Relaxed surfaces of PbTa11W5 (P4/nmm)

Miller indices refer to the conventional cell with roughly a = 3.2 Å, c = 57.2 Å. A slab's termination, or an adsorbate's site, needn't be the most stable one. Unless it was free, the lattice is the bulk crystal's, which may come from another functional.

A (001) slab (4 Pb, 44 Ta and 20 W atoms), relaxed in r2SCAN+rVV10:
68
Lattice="3.2323 0 0 0 6.4647 0 0 0 69.9584" pbc="T T F"
Pb 2.431 5.655 7.042
Pb 2.431 2.423 7.746
Ta 0.814 0.639 9.591
Ta 0.814 4.207 9.591
Ta 2.431 2.423 11.245
Ta 2.431 5.655 11.357
W 0.814 0.826 12.866
W 0.814 4.02 12.866
Ta 2.431 2.423 14.461
Ta 2.431 5.655 14.484
Ta 0.814 0.81 16.215
Ta 0.814 4.036 16.215
W 2.431 2.423 17.792
W 2.431 5.655 17.792
Ta 0.814 0.805 19.369
Ta 0.814 4.04 19.369
Ta 2.431 2.422 21.122
Ta 2.431 5.655 21.123
W 0.814 0.806 22.699
W 0.814 4.038 22.699
Ta 2.431 2.422 24.273
Ta 2.431 5.655 24.273
Ta 0.814 0.806 26.028
Ta 0.814 4.039 26.028
W 2.431 2.422 27.603
W 2.431 5.654 27.603
Ta 0.814 0.806 29.178
Ta 0.814 4.038 29.178
Ta 2.431 2.422 30.932
Ta 2.431 5.654 30.932
W 0.814 0.806 32.507
W 0.814 4.038 32.507
Ta 2.431 2.422 34.081
Ta 2.431 5.654 34.081
Ta 0.814 0.806 35.837
Ta 0.814 4.038 35.837
W 2.431 2.422 37.411
W 2.431 5.654 37.411
Ta 0.814 0.806 38.986
Ta 0.814 4.038 38.986
Ta 2.431 2.422 40.741
Ta 2.431 5.655 40.741
W 0.814 0.806 42.316
W 0.814 4.038 42.316
Ta 2.431 2.422 43.89
Ta 2.431 5.655 43.89
Ta 0.814 0.806 45.645
Ta 0.814 4.038 45.645
W 2.431 2.422 47.22
W 2.431 5.654 47.219
Ta 0.814 0.806 48.796
Ta 0.814 4.038 48.796
Ta 2.431 2.421 50.549
Ta 2.431 5.655 50.549
W 0.814 0.805 52.126
W 0.814 4.038 52.126
Ta 2.431 2.425 53.704
Ta 2.431 5.651 53.704
Ta 0.814 0.805 55.434
Ta 0.814 4.038 55.457
W 2.431 2.441 57.053
W 2.431 5.634 57.052
Ta 0.814 0.805 58.561
Ta 0.814 4.038 58.673
Ta 2.431 2.253 60.327
Ta 2.431 5.822 60.327
Pb 0.814 4.037 62.173
Pb 0.814 0.805 62.876

A (113) slab (10 Pb, 110 Ta and 50 W atoms), relaxed in r2SCAN+rVV10 with the first 106 atoms held:
170
Lattice="4.5712 0 0 2.2856 58.5725 0 0 0 30.425" pbc="T T F"
Ta 2.286 17.873 11.692
Ta 4.571 37.621 11.718
Ta 4.571 19.614 11.897
Ta 2.286 39.362 11.923
Pb 4.571 0.876 11.99
W 2.286 21.178 12.082
W 4.571 40.926 12.108
Ta 2.286 3.033 12.244
Ta 4.571 22.744 12.266
Ta 2.286 42.492 12.292
Ta 4.571 4.728 12.444
Ta 2.286 24.484 12.471
Ta 4.571 44.23 12.497
W 2.286 6.272 12.626
W 4.571 26.048 12.656
W 2.286 45.798 12.682
Ta 4.571 7.874 12.815
Ta 2.286 27.614 12.84
Ta 4.571 47.362 12.867
Ta 2.286 9.605 13.019
Ta 4.571 29.353 13.045
Ta 2.286 49.093 13.071
W 4.571 11.169 13.203
W 2.286 30.919 13.23
W 4.571 50.695 13.259
Ta 2.286 12.737 13.388
Ta 4.571 32.484 13.414
Ta 2.286 52.239 13.441
Ta 4.571 14.475 13.593
Ta 2.286 34.223 13.619
Ta 4.571 53.934 13.641
W 2.286 16.041 13.777
W 4.571 35.789 13.804
Pb 2.286 56.091 13.895
Ta 4.571 17.606 13.962
Ta 2.286 37.353 13.988
Ta 2.286 19.347 14.167
Ta 4.571 39.094 14.193
Pb 2.286 0.609 14.26
W 4.571 20.911 14.351
W 2.286 40.659 14.378
Ta 4.571 2.765 14.514
Ta 2.286 22.476 14.536
Ta 4.571 42.224 14.562
Ta 2.286 4.46 14.714
Ta 4.571 24.216 14.741
Ta 2.286 43.962 14.767
W 4.571 6.005 14.896
W 2.286 25.781 14.925
W 4.571 45.531 14.952
Ta 2.286 7.607 15.085
Ta 4.571 27.346 15.11
Ta 2.286 47.095 15.136
Ta 4.571 9.337 15.289
Ta 2.286 29.086 15.315
Ta 4.571 48.825 15.34
W 2.286 10.901 15.473
W 4.571 30.651 15.5
W 2.286 50.427 15.529
Ta 4.571 12.47 15.658
Ta 2.286 32.216 15.684
Ta 4.571 51.972 15.711
Ta 2.286 14.208 15.863
Ta 4.571 33.956 15.889
Ta 2.286 53.667 15.911
W 4.571 15.773 16.047
W 2.286 35.521 16.074
Ta 2.286 17.338 16.232
Pb 4.571 55.823 16.165
Ta 4.571 37.085 16.258
Ta 4.571 19.079 16.437
Pb 4.571 0.341 16.53
Ta 2.286 38.826 16.463
W 2.286 20.643 16.621
W 4.571 40.391 16.648
Ta 2.286 2.498 16.784
Ta 4.571 22.209 16.806
Ta 2.286 41.956 16.832
Ta 4.571 4.193 16.984
Ta 2.286 23.948 17.011
Ta 4.571 43.695 17.037
W 2.286 5.737 17.166
W 4.571 25.513 17.195
W 2.286 45.263 17.222
Ta 4.571 7.339 17.355
Ta 2.286 27.079 17.38
Ta 4.571 46.827 17.406
Ta 2.286 9.07 17.558
Ta 4.571 28.818 17.585
Ta 2.286 48.558 17.61
W 4.571 10.634 17.743
W 2.286 30.384 17.769
W 4.571 50.16 17.799
Ta 2.286 12.202 17.928
Ta 4.571 31.948 17.954
Ta 2.286 51.704 17.981
Ta 4.571 13.94 18.133
Ta 2.286 33.688 18.159
Ta 4.571 53.399 18.181
W 2.286 15.506 18.317
W 4.571 35.254 18.344
Pb 2.286 55.556 18.435
Ta 4.571 17.07 18.502
Ta 2.286 36.818 18.528
Ta 2.286 18.811 18.707
Ta 4.571 38.559 18.733
Pb 4.571 2.778 6.528
Ta 2.286 4.126 7.55
Ta 4.571 5.565 7.935
W 2.286 7.03 8.166
Ta 4.571 8.573 8.313
Ta 2.286 10.223 8.551
W 4.571 11.75 8.734
Ta 2.286 13.283 8.904
Ta 4.571 15.046 9.121
W 2.286 16.577 9.303
Pb 2.286 1.796 9.463
Ta 4.571 18.109 9.487
Ta 2.286 19.907 9.702
Ta 4.571 3.494 9.877
W 4.571 21.44 9.877
Ta 2.286 22.972 10.064
Ta 2.286 5.081 10.167
Ta 4.571 24.778 10.278
W 4.571 6.649 10.377
W 2.286 26.311 10.451
Ta 2.286 8.215 10.583
Ta 4.571 27.842 10.638
Ta 4.571 9.905 10.777
W 2.286 11.472 10.94
Ta 2.286 29.651 10.852
W 4.571 31.184 11.025
Ta 4.571 13.036 11.127
Ta 2.286 32.719 11.213
Ta 2.286 14.743 11.326
Ta 4.571 34.529 11.423
W 4.571 16.313 11.506
W 2.286 36.072 11.589
W 4.571 20.36 18.836
W 2.286 40.119 18.919
Ta 2.286 21.903 19.002
Ta 4.571 41.689 19.099
Ta 4.571 23.713 19.212
Ta 2.286 43.396 19.298
W 2.286 25.248 19.4
W 4.571 44.96 19.485
Ta 4.571 26.781 19.573
Ta 2.286 46.527 19.648
Ta 2.286 28.59 19.787
Ta 4.571 48.217 19.842
W 4.571 30.121 19.974
W 2.286 49.783 20.048
Ta 2.286 31.654 20.147
Ta 4.571 51.351 20.258
Ta 4.571 33.46 20.361
W 2.286 34.992 20.548
Ta 2.286 52.937 20.548
Ta 4.571 36.525 20.723
Ta 2.286 38.323 20.938
Pb 4.571 54.636 20.962
W 4.571 39.855 21.123
Ta 2.286 41.386 21.304
Ta 4.571 43.149 21.521
W 2.286 44.682 21.691
Ta 4.571 46.209 21.874
Ta 2.286 47.859 22.112
W 4.571 49.402 22.259
Ta 2.286 50.867 22.49
Ta 4.571 52.306 22.875
Pb 2.286 53.654 23.897
